Relaxed structures: Rh(001) on Li3PO4(110) (lithiophosphate structure)

The metal film is strained to fit the substrate, and the learned potential PET-MAD placed it. DFT then relaxed the substrate's upper half and the film's two nearest planes, with the rest of the film rigid.

The substrate's slab alone (54 Li, 72 O and 18 P atoms), relaxed in r2SCAN+rVV10:
144
Lattice="-7.978 4.8141 0 -7.978 -9.6281 0 0 0 29.7473" pbc="T T F"
O -8.675 -9.133 5.542
Li -8.407 -7.266 5.5
O -8.675 -4.319 5.542
Li -8.407 -2.452 5.5
O -8.675 0.496 5.542
Li -8.407 2.363 5.5
Li -14.866 -4.865 5.764
Li -6.888 -4.865 5.764
Li -6.888 -0.051 5.764
O -6.639 -6.725 5.896
O -6.638 -1.911 5.896
O -6.638 2.904 5.896
Li -11.325 -7.255 6.387
O -11.059 -4.286 6.429
Li -11.325 -2.441 6.387
Li -3.347 -2.441 6.387
O -11.059 0.528 6.429
O -3.081 0.528 6.429
O -9.677 -6.38 6.589
P -9.641 -4.824 6.629
O -9.677 -1.566 6.589
O -1.699 -1.566 6.589
P -9.641 -0.01 6.629
P -1.663 -0.01 6.629
O -14.112 -3.981 7.226
O -6.134 -3.981 7.226
O -6.134 0.833 7.226
P -6.155 -7.252 7.259
P -6.155 -2.438 7.259
P -6.155 2.376 7.259
O -12.704 -6.739 7.559
Li -12.447 -4.806 7.633
Li -4.468 -4.806 7.633
O -12.704 -1.925 7.559
O -4.726 -1.925 7.559
Li -4.468 0.008 7.633
O -9.121 -4.383 8.03
O -9.121 0.432 8.03
O -1.143 0.432 8.03
Li -9.005 -7.213 8.252
Li -9.005 -2.399 8.252
Li -9.005 2.415 8.252
O -7.118 -6.779 8.376
O -7.118 -1.965 8.376
O -7.118 2.849 8.376
Li -15.261 -4.808 8.583
Li -7.283 -4.808 8.583
Li -7.283 0.006 8.583
Li -11.905 -7.223 9.32
Li -11.905 -2.409 9.32
Li -3.927 -2.409 9.32
O -12.075 -4.366 9.508
O -4.097 -4.366 9.508
O -4.097 0.448 9.508
Li -10.184 -4.819 9.596
Li -10.184 -0.006 9.596
Li -2.206 -0.005 9.596
O -10.039 -6.758 9.834
O -10.039 -1.944 9.834
O -2.061 -1.944 9.834
Li -6.733 -7.229 10.225
Li -6.733 -2.415 10.225
Li -6.733 2.399 10.225
O -14.463 -4.346 10.342
O -6.485 -4.346 10.342
O -6.485 0.468 10.342
O -13.049 -6.403 10.638
P -13.03 -4.86 10.617
P -5.052 -4.86 10.617
O -13.049 -1.589 10.638
O -5.071 -1.589 10.638
P -5.052 -0.046 10.617
P -9.553 -7.267 11.214
O -9.535 -3.996 11.192
P -9.553 -2.453 11.214
O -9.535 0.819 11.192
O -1.557 0.819 11.192
P -9.553 2.361 11.214
O -8.12 -6.753 11.488
O -8.12 -1.939 11.488
O -8.12 2.875 11.488
Li -15.851 -4.822 11.605
Li -7.872 -4.822 11.605
Li -7.872 -0.008 11.605
O -12.546 -4.352 11.998
O -4.568 -4.352 11.998
O -4.568 0.462 11.998
Li -12.397 -2.413 12.234
Li -4.419 -2.413 12.234
Li -4.419 2.401 12.234
O -10.507 -6.775 12.323
O -10.507 -1.961 12.323
O -2.529 -1.961 12.323
Li -10.677 -4.817 12.51
Li -10.677 -0.003 12.51
Li -2.699 -0.003 12.51
Li -7.323 -7.217 13.247
Li -7.323 -2.403 13.247
Li -7.323 2.411 13.247
O -15.468 -4.373 13.456
O -7.49 -4.373 13.456
O -7.49 0.441 13.456
Li -13.579 -4.809 13.577
Li -5.601 -4.809 13.577
Li -5.601 0.005 13.577
O -13.463 -1.977 13.796
O -5.484 -1.977 13.796
O -5.484 2.837 13.796
Li -10.136 -7.216 14.197
Li -10.136 -2.402 14.197
Li -2.158 -2.402 14.197
O -9.881 -4.336 14.277
O -9.881 0.478 14.277
O -1.903 0.478 14.277
O -8.471 -6.391 14.605
P -8.45 -4.847 14.575
O -8.471 -1.577 14.605
P -8.45 -0.033 14.575
P -0.472 -0.033 14.575
O -8.471 3.237 14.605
O -12.908 -3.975 15.237
O -4.93 -3.975 15.237
P -12.944 -2.419 15.197
P -4.966 -2.419 15.197
O -4.93 0.839 15.237
P -4.966 2.395 15.197
O -11.526 -6.695 15.399
Li -11.259 -4.85 15.45
O -11.526 -1.88 15.399
O -3.548 -1.88 15.399
Li -11.259 -0.036 15.45
Li -3.281 -0.036 15.45
O -7.965 -9.137 15.937
O -7.965 -4.323 15.937
O -7.965 0.491 15.937
Li -7.719 -7.275 16.072
Li -7.719 -2.461 16.072
Li -7.719 2.353 16.072
O -5.932 -6.727 16.282
Li -14.172 -4.863 16.332
Li -6.194 -4.862 16.332
O -5.932 -1.913 16.282
Li -6.194 -0.049 16.332
O -5.932 2.901 16.282

The strained film alone (64 Rh atoms), relaxed in r2SCAN+rVV10:
64
Lattice="-7.978 4.8141 0 -7.978 -9.6281 0 0 0 29.7473" pbc="T T F"
Rh -9.847 -7.626 18.569
Rh -7.354 -6.423 18.569
Rh -10.844 -5.219 18.569
Rh -4.861 -5.219 18.569
Rh -14.335 -4.016 18.569
Rh -8.351 -4.016 18.569
Rh -11.842 -2.812 18.569
Rh -5.858 -2.812 18.569
Rh -9.349 -1.608 18.569
Rh -3.365 -1.608 18.569
Rh -6.855 -0.405 18.569
Rh -0.872 -0.405 18.569
Rh -10.346 0.798 18.569
Rh -4.362 0.799 18.569
Rh -7.853 2.002 18.569
Rh -5.36 3.206 18.569
Rh -8.105 -8.23 20.401
Rh -11.596 -7.027 20.401
Rh -9.103 -5.823 20.401
Rh -12.593 -4.62 20.401
Rh -6.609 -4.62 20.401
Rh -10.1 -3.416 20.401
Rh -4.116 -3.416 20.401
Rh -13.59 -2.213 20.401
Rh -7.607 -2.213 20.401
Rh -11.097 -1.009 20.401
Rh -5.114 -1.009 20.401
Rh -8.604 0.194 20.401
Rh -2.62 0.194 20.401
Rh -6.111 1.398 20.401
Rh -9.601 2.601 20.401
Rh -7.108 3.805 20.401
Rh -9.851 -7.629 22.292
Rh -7.358 -6.426 22.292
Rh -10.848 -5.222 22.292
Rh -4.864 -5.222 22.292
Rh -14.338 -4.019 22.292
Rh -8.355 -4.019 22.292
Rh -11.845 -2.815 22.292
Rh -5.862 -2.815 22.292
Rh -9.352 -1.612 22.292
Rh -3.369 -1.612 22.292
Rh -6.859 -0.408 22.292
Rh -0.875 -0.408 22.292
Rh -10.349 0.795 22.292
Rh -4.366 0.795 22.292
Rh -7.856 1.999 22.292
Rh -5.363 3.202 22.292
Rh -8.106 -8.231 24.186
Rh -11.596 -7.027 24.186
Rh -9.103 -5.824 24.186
Rh -12.593 -4.62 24.186
Rh -6.61 -4.62 24.186
Rh -10.1 -3.417 24.186
Rh -4.117 -3.417 24.186
Rh -13.59 -2.213 24.186
Rh -7.607 -2.213 24.186
Rh -11.097 -1.01 24.186
Rh -5.114 -1.01 24.186
Rh -8.604 0.194 24.186
Rh -2.621 0.194 24.186
Rh -6.111 1.397 24.186
Rh -9.601 2.601 24.186
Rh -7.108 3.804 24.186
